Relaxed point defects in Cd2Ge2AsP3 (C2)

Each is one defect in a periodic cell, named by the atoms that it adds and removes. Nearby atoms may have rearranged, and its site needn't be the most stable one. Unless it was free, the lattice is the bulk crystal's, which may come from another functional.

One interstitial Ni atom (As6Cd12Ge12NiP18, charge +2, atomic moments summing to 1.5 μB), loosely relaxed in r2SCAN:
49
Lattice="3.4772 -8.6948 5.157 3.4772 8.6948 5.157 -5.4028 0 10.3418" pbc="T T T"
P 1.1 -1.522 3.703
P 1.158 4.281 3.672
Cd -0.803 0.036 4.532
As 3.401 -4.59 5.14
As 3.445 1.253 5.113
As 3.461 7.084 5.209
Cd 1.53 -2.877 5.829
Cd 1.499 2.897 5.807
P -0.393 1.397 6.664
Ge 4.021 -0.075 7.043
Ge 4.001 -5.879 7.11
Ge 4.007 5.712 7.118
P 2.122 -7.115 7.744
P 2.169 -1.319 7.724
P 2.17 4.426 7.729
Ge 0.321 5.707 8.295
Ge 0.273 -5.868 8.396
Ge 0.299 -0.059 8.364
P 4.674 1.345 8.786
P -1.478 -1.473 8.894
P -1.482 4.329 8.917
Cd 2.734 -2.886 9.649
Cd -3.455 -0.028 9.667
Cd 2.782 2.89 9.662
As 0.799 -4.528 10.35
As 0.856 1.236 10.332
As 0.674 6.942 10.379
Ni -1.346 5.523 10.878
Cd -1.161 -2.911 10.999
Cd 4.983 0.042 10.977
Cd -1.136 2.747 11.05
P 3.093 -1.505 11.788
P -3.118 1.367 11.802
P 3.142 4.262 11.813
Ge 1.301 -5.853 12.318
Ge 1.308 -0.09 12.318
Ge 1.448 5.735 12.365
P -0.57 4.604 12.84
P -0.615 -1.291 12.891
P -0.552 -7.091 12.962
Ge -2.474 -5.876 13.474
Ge -2.52 -0.083 13.531
Ge -2.484 5.754 13.624
P 1.938 1.41 14.007
Cd -0.189 -2.898 14.753
Cd -0.01 2.882 14.764
Cd 2.318 0.139 16.169
P 0.511 -1.56 16.949
P 0.374 4.292 16.907

One interstitial Ni atom (As6Cd12Ge12NiP18, charge +4, atomic moments summing to 1.5 μB), loosely relaxed in r2SCAN:
49
Lattice="3.4772 -8.6948 5.157 3.4772 8.6948 5.157 -5.4028 0 10.3418" pbc="T T T"
P 1.104 -1.536 3.693
P 1.125 4.249 3.69
Cd -0.768 0.053 4.536
As 3.401 -4.608 5.107
As 3.432 1.259 5.092
As 3.457 7.07 5.185
Cd 1.533 -2.885 5.818
Cd 1.496 2.896 5.813
P -0.319 -4.466 6.678
P -0.377 1.371 6.675
Ge 3.99 -0.046 7.035
Ge 3.984 -5.877 7.098
Ge 4.031 5.708 7.092
P 2.124 -7.127 7.748
P 2.162 -1.337 7.722
P 2.186 4.431 7.714
Ge 0.346 5.726 8.277
Ge 0.283 -5.885 8.436
Ge 0.306 -0.067 8.391
P 4.648 1.341 8.782
P -1.478 -1.477 8.914
P -1.485 4.4 8.931
Cd 2.735 -2.873 9.663
Cd -3.461 -0.032 9.668
Cd 2.779 2.91 9.66
As 0.872 1.237 10.346
As 0.822 -4.547 10.405
As 0.704 6.912 10.386
Ni -1.348 5.622 10.909
Cd -1.144 -2.896 11.007
Cd 4.982 0.052 10.962
Cd -1.121 2.754 11.058
P 3.107 -1.494 11.782
P -3.115 1.388 11.776
Ge 1.33 -0.079 12.335
Ge 1.31 -5.888 12.371
Ge 1.502 5.741 12.381
P -0.578 4.635 12.821
P -0.619 -1.27 12.88
P -0.577 -7.105 12.965
Ge -2.512 -5.874 13.445
Ge -2.538 -0.064 13.504
Ge -2.543 5.738 13.62
P 1.932 1.403 14.048
Cd -0.215 -2.892 14.712
Cd -0.005 2.876 14.754
Cd 2.338 0.08 16.17
P 0.434 -1.59 16.934
P 0.395 4.289 16.86

One interstitial Ni atom (As6Cd12Ge12NiP18, charge -2), loosely relaxed in r2SCAN:
49
Lattice="3.4772 -8.6948 5.157 3.4772 8.6948 5.157 -5.4028 0 10.3418" pbc="T T T"
P 1.151 4.165 3.488
P 1.237 -1.592 3.756
Cd -0.715 -0.097 4.484
Cd 1.488 2.934 5.689
Cd 1.659 -2.984 5.874
P -0.379 1.365 6.58
Ge 4.037 -0.071 7.003
Ge 4.001 -6.057 7.074
Ge 4.032 5.709 7.155
P 2.146 -1.287 7.711
P 2.124 4.451 7.678
P 2.094 -7.203 7.756
Ge 0.24 -5.917 8.308
Ge 0.246 -0.111 8.294
Ge 0.24 5.687 8.302
P -1.465 -1.62 8.752
P 4.661 1.35 8.802
P -1.481 4.2 8.834
Ge 5.306 -2.117 8.941
Cd 2.655 -3.023 9.566
Cd -3.278 -0.05 9.587
Cd 2.707 2.824 9.591
As 0.696 -4.601 10.309
As 0.721 1.206 10.307
As 0.79 6.978 10.278
Cd -1.217 -2.882 10.994
Cd 5.053 -0.036 11.002
Cd -1.129 2.961 11.153
P 3.062 -1.57 11.723
P 3.167 4.224 11.711
P -3.023 1.283 11.759
Ge 1.289 5.567 12.206
Ge 1.311 -5.916 12.254
Ge 1.313 -0.127 12.264
Ni -2.736 5.122 12.498
P -0.554 -7.159 12.883
P -0.534 -1.388 12.96
P -0.674 4.666 12.973
Ge -2.452 -5.907 13.484
Ge -2.432 -0.132 13.514
P 1.936 1.368 13.973
Cd -0.003 2.937 14.676
Cd 0.136 -2.969 14.904
As -1.949 1.285 15.415
As -1.843 -4.664 15.474
As -1.715 7.116 15.62
Cd 2.351 -0.011 16.087
P 0.373 4.243 16.921
P 0.473 -1.481 17.011

One interstitial Ni atom (As6Cd12Ge12NiP18, charge -4), loosely relaxed in r2SCAN:
49
Lattice="3.4772 -8.6948 5.157 3.4772 8.6948 5.157 -5.4028 0 10.3418" pbc="T T T"
Ge 0.634 2.012 3.15
P 1.243 -1.564 3.752
Cd -0.871 -0.175 4.567
As 3.617 -4.897 5.458
Cd 1.809 -3.01 5.826
Cd 1.584 3.052 5.754
P -0.299 1.449 6.567
P -0.331 -4.285 6.664
Ge 4.056 0.066 7.088
Ge 4.088 5.813 7.089
P 1.895 -7.309 7.734
P 2.192 -1.189 7.678
P 2.176 4.593 7.708
Ge 0.186 -5.908 8.247
Ge 0.264 5.804 8.322
Ge 0.347 0.063 8.364
P -1.358 -1.436 8.729
P 4.646 -4.198 8.776
P 4.73 1.561 8.756
Cd -3.198 0.076 9.549
Cd 2.621 -2.889 9.558
Cd 2.891 3.098 9.681
As 0.7 -4.562 10.216
As 0.937 1.365 10.336
As 0.703 6.886 10.452
Cd -1.302 2.673 10.587
Cd 4.977 0.038 10.805
Cd -1.16 -2.752 10.918
P 3.073 -1.48 11.704
P -3.205 1.241 11.852
Ge 1.358 -5.84 12.156
Ni -3.38 3.458 12.169
Ge 1.308 -0.063 12.295
P -1.287 4.269 12.618
Ge 1.063 5.447 12.552
P -0.514 -7.041 12.842
P -0.477 -1.409 12.999
Ge -2.31 -5.656 13.525
Ge -2.361 -0.131 13.526
Ge -2.506 5.953 13.605
P 1.94 -4.339 13.843
P 1.81 1.49 13.976
Cd -0.153 3.105 14.591
Cd -0.052 -3.067 15.073
As -1.89 1.298 15.451
As -1.756 7.26 15.515
Cd 2.365 0.083 16.046
P 0.402 4.358 16.801
P 0.427 -1.336 16.954

One interstitial Ni atom (As6Cd12Ge12NiP18, charge -3, atomic moments summing to 0.5 μB), loosely relaxed in r2SCAN:
49
Lattice="3.4772 -8.6948 5.157 3.4772 8.6948 5.157 -5.4028 0 10.3418" pbc="T T T"
Ge 0.666 2.033 3.162
P 1.229 -1.556 3.74
Cd -0.869 -0.13 4.505
Cd 1.8 -3.014 5.812
Cd 1.571 3.021 5.788
P -0.342 -4.308 6.642
P -0.339 1.424 6.569
Ge 4.051 0.04 7.104
Ge 4.078 5.788 7.107
P 1.923 -7.236 7.695
P 2.173 -1.223 7.677
P 2.174 4.568 7.723
Ge 0.183 -5.899 8.265
Ge 0.292 -0.009 8.328
Ge 0.263 5.789 8.295
P -1.457 -1.48 8.749
P 4.659 -4.214 8.805
P 4.728 1.536 8.776
Cd 2.635 -2.881 9.564
Cd -3.269 0.083 9.578
Cd 2.847 3.03 9.675
As 0.725 -4.559 10.227
As 0.886 1.312 10.298
As 0.69 6.951 10.378
Cd -1.251 2.747 10.645
Cd 4.988 0.028 10.831
Cd -1.156 -2.806 10.923
P 3.078 -1.477 11.703
P -3.163 1.288 11.845
Ge 1.347 -5.841 12.181
Ni -3.32 3.485 12.196
Ge 1.308 -0.054 12.277
Ge 1.102 5.534 12.39
P -1.147 4.294 12.736
P -0.526 -7.04 12.854
P -0.491 -1.381 12.942
Ge -2.373 -0.129 13.51
Ge -2.316 -5.68 13.561
Ge -2.502 5.942 13.592
P 1.943 -4.332 13.858
P 1.818 1.484 13.968
Cd -0.142 3.026 14.709
Cd -0.041 -2.956 14.95
As -1.92 1.26 15.467
As -1.782 7.218 15.529
As -1.698 -4.794 15.764
Cd 2.337 0.109 16.059
P 0.429 -1.352 16.947
P 0.412 4.338 16.862

One interstitial Ni atom (As6Cd12Ge12NiP18, charge +1, atomic moments summing to 0.7 μB), loosely relaxed in r2SCAN:
49
Lattice="3.4772 -8.6948 5.157 3.4772 8.6948 5.157 -5.4028 0 10.3418" pbc="T T T"
P 1.138 -1.514 3.657
P 1.148 4.208 3.678
Cd -0.768 0.001 4.471
As 3.437 -4.541 5.106
As 3.434 1.239 5.167
Cd 1.51 -2.888 5.795
Cd 1.483 2.872 5.872
P -0.413 1.349 6.631
Ge 3.868 -5.865 7.071
Ge 3.994 -0.078 7.113
Ge 4.01 5.705 7.098
P 2.047 -7.143 7.715
P 2.134 -1.343 7.721
P 2.125 4.486 7.721
Ge 0.199 -5.886 8.344
Ge 0.25 -0.107 8.346
Ge 0.251 5.726 8.33
P 4.64 1.375 8.829
P -1.527 -1.514 8.871
Cd 2.758 2.915 9.628
Cd 2.678 -2.895 9.663
Cd -3.362 0.103 9.702
As 0.772 -4.579 10.302
As 0.847 1.202 10.298
As 0.755 7.05 10.299
Cd -0.995 2.921 10.831
Cd 5.007 -0.027 10.941
Cd -1.166 -2.923 10.992
P 3.093 -1.512 11.778
P 3.085 4.283 11.778
P -3.077 1.519 11.926
Ge 1.303 -5.891 12.268
Ge 1.298 -0.094 12.294
Ge 1.346 5.76 12.253
P -0.575 -7.107 12.916
P -0.593 -1.32 12.896
Ni -2.407 3.473 12.948
P -0.511 4.524 12.982
Ge -2.474 -5.886 13.503
Ge -2.476 -0.092 13.548
Ge -2.508 5.822 13.505
P 1.933 -4.382 13.952
P 1.916 1.369 14.012
Cd 0.008 -2.916 14.806
Cd 0.003 2.845 14.847
As -1.859 7.081 15.496
Cd 2.312 0.012 16.162
P 0.365 -1.485 16.91
P 0.387 4.273 16.944

One interstitial Ni atom (As6Cd12Ge12NiP18, charge +3, atomic moments summing to 0.9 μB), loosely relaxed in r2SCAN:
49
Lattice="3.4772 -8.6948 5.157 3.4772 8.6948 5.157 -5.4028 0 10.3418" pbc="T T T"
P 1.14 -1.51 3.703
Cd -0.803 -0.024 4.493
As 3.431 1.322 5.124
As 3.518 -4.583 5.246
As 3.514 7.049 5.211
Cd 1.428 -2.885 5.789
Cd 1.442 2.962 5.808
P -0.406 1.357 6.604
Ni 3.852 -2.848 7.032
Ge 4.078 -6.026 7.117
Ge 4.045 0.133 7.157
Ge 4.003 5.706 7.158
P 2.125 -7.149 7.739
P 2.278 -1.293 7.724
P 2.086 4.481 7.727
Ge 0.253 -5.876 8.337
Ge 0.203 -0.114 8.335
Ge 0.196 5.706 8.363
P 4.633 -4.322 8.657
P -1.535 -1.567 8.837
P 4.653 1.463 8.946
P -1.564 4.219 8.863
Cd -3.427 -0.024 9.646
Cd 2.658 2.905 9.633
Cd 2.681 -2.932 9.749
As 0.743 -4.58 10.324
As 0.779 1.188 10.285
As 0.724 7.021 10.326
Cd -1.181 -2.893 11.007
Cd 5.009 -0.032 10.995
Cd -1.146 2.871 10.989
P 3.086 -1.515 11.803
P -3.006 1.29 11.8
P 3.093 4.26 11.761
Ge 1.266 -5.919 12.28
Ge 1.294 -0.091 12.279
Ge 1.317 5.695 12.264
P -0.625 -7.147 12.926
P -0.563 -1.349 12.937
P -0.529 4.438 12.899
Ge -2.465 -5.834 13.529
Ge -2.443 -0.12 13.567
Ge -2.312 5.732 13.599
P 1.934 1.388 13.974
Cd 0.076 -2.88 14.836
Cd 0.048 2.896 14.842
Cd 2.308 0.027 16.097
P 0.379 4.294 16.969
P 0.311 -1.535 17.062

One interstitial Ni atom (As12Cd24Ge24NiP36), relaxed in r2SCAN:
97
Lattice="0.7758 8.6948 10.3279 -0.7758 8.6948 -10.3279 -12.3572 5.7965 0.0278" pbc="T T T"
P -2.141 10.245 -7.744
P -8.306 13.15 -7.721
Ge -4.016 11.503 -7.129
Ge -10.198 14.372 -7.096
P -5.798 10.071 -6.627
P -11.983 12.949 -6.595
Cd -1.525 8.678 -5.822
Cd -7.711 11.569 -5.808
As -3.483 7.033 -5.164
As -9.67 9.931 -5.158
As -3.48 12.827 -5.163
As -9.685 15.714 -5.137
Cd -5.422 8.688 -4.489
Cd -11.612 11.576 -4.457
Cd -5.431 14.492 -4.497
Cd -11.63 17.386 -4.465
P -1.178 4.276 -3.71
P -7.342 7.184 -3.683
P -1.171 10.073 -3.687
P -7.343 12.985 -3.69
Ge -2.954 5.713 -3.2
Ge -9.127 8.62 -3.196
Ge -2.941 11.523 -3.187
Ge -9.13 14.407 -3.169
P -4.837 4.472 -2.584
P -11.011 7.389 -2.56
P -4.827 10.281 -2.578
P -11.013 13.166 -2.551
P -4.837 16.072 -2.577
P -11.01 18.976 -2.554
Ge -0.556 2.824 -1.988
Ge -6.718 5.715 -1.969
Ge -0.543 8.609 -1.971
Ge -6.712 11.527 -1.977
Ge -0.526 14.432 -1.956
Ge -6.725 17.311 -1.964
P -2.327 7.176 -1.479
P -8.508 10.107 -1.493
P -2.317 12.996 -1.467
P -8.501 15.875 -1.452
Cd -4.246 2.896 -0.659
Cd -4.226 8.692 -0.673
Cd -4.251 14.481 -0.664
Cd -10.421 17.377 -0.65
Cd -10.371 5.841 -0.639
Cd -10.434 11.574 -0.632
As -0.047 4.146 -0.029
As -6.152 7.009 0.009
As -0.015 9.937 -0.009
As -6.198 12.826 0.003
As -6.187 18.625 0.006
As -12.326 21.555 0.041
Cd -8.044 8.7 0.573
Cd -1.975 5.796 0.661
Cd -1.956 11.593 0.661
Cd -8.133 14.492 0.682
Cd -1.958 17.371 0.66
Cd -8.132 20.273 0.682
P -3.87 4.276 1.483
P -3.859 10.073 1.46
P -10.059 12.994 1.477
P -3.873 15.868 1.47
P -10.051 18.768 1.484
P -10.033 7.199 1.559
Ge -5.653 5.706 1.998
Ge -11.899 8.644 1.97
Ge -5.653 11.492 1.954
Ge -11.834 14.427 1.988
Ge -5.65 17.308 1.975
Ge -11.829 20.204 1.997
P -1.365 7.389 2.565
P -7.561 10.279 2.598
P -1.361 13.175 2.573
P -7.533 16.072 2.601
Ni -9.643 9.127 2.664
Ge -3.252 8.623 3.19
Ge -9.439 11.553 3.205
Ge -3.247 14.412 3.195
Ge -9.425 17.31 3.205
P -5.035 7.191 3.701
P -5.026 12.969 3.68
P -11.206 15.878 3.718
P -11.292 10.112 3.753
Cd -0.836 5.874 4.531
Cd -6.974 8.677 4.504
Cd -0.771 11.584 4.483
Cd -6.929 14.478 4.506
As -2.714 9.931 5.164
As -8.87 12.832 5.193
Cd -4.668 11.586 5.823
Cd -10.818 14.486 5.856
P -6.575 10.073 6.64
P -0.384 7.209 6.661
Ge -2.182 8.628 7.144
Ge -8.35 11.513 7.156
P -1.555 10.087 8.865
P -7.718 12.978 8.877
